Relaxed crystal structures

GeSi2O6 (C2/c), relaxed in HSE06:
{"group": "C2/c", "cell": {"a": 10.609, "b": 11.146, "c": 5.179, "beta": 119.1}, "sites": [["Ge", "4e", 0, 0.2478, 0.25], ["Si", "8f", 0.2485, 0.4193, 0.3374], ["O", "8f", 0.1062, 0.1593, 0.5548], ["O", "8f", 0.1072, 0.3359, 0.1585], ["O", "8f", 0.2462, 0.4765, 0.6212]]}

ThSiO4 (P21/c), relaxed in HSE06:
{"group": "P2_1/c", "cell": {"a": 6.493, "b": 6.971, "c": 8.073, "beta": 125.69}, "sites": [["Th", "4e", 0.1874, 0.1534, 0.2843], ["Si", "4e", 0.3089, 0.6615, 0.198], ["O", "4e", 0.107, 0.6618, 0.6118], ["O", "4e", 0.1742, 0.0027, 0.7476], ["O", "4e", 0.3476, 0.6039, 0.0226], ["O", "4e", 0.3999, 0.2129, 0.1201]]}

ZnSiO3 (Cmme), relaxed in HSE06:
{"group": "Cmme", "cell": {"a": 5.47, "b": 9.398, "c": 5.453}, "sites": [["Zn", "4a", 0.25, 0, 0], ["Si", "4g", 0, 0.25, 0.3385], ["O", "4f", 0.25, 0.25, 0.5], ["O", "8m", 0, 0.1074, 0.1728]]}

Sr2SiO4 (Pnma), relaxed in HSE06:
{"group": "Pnma", "cell": {"a": 7.066, "b": 5.618, "c": 9.853}, "sites": [["Sr", "4c", 0.0018, 0.25, 0.1971], ["Sr", "4c", 0.3437, 0.25, 0.9285], ["Si", "4c", 0.2797, 0.25, 0.5796], ["O", "4c", 0.0078, 0.25, 0.9282], ["O", "4c", 0.1833, 0.25, 0.4274], ["O", "8d", 0.2003, 0.0125, 0.6551]]}
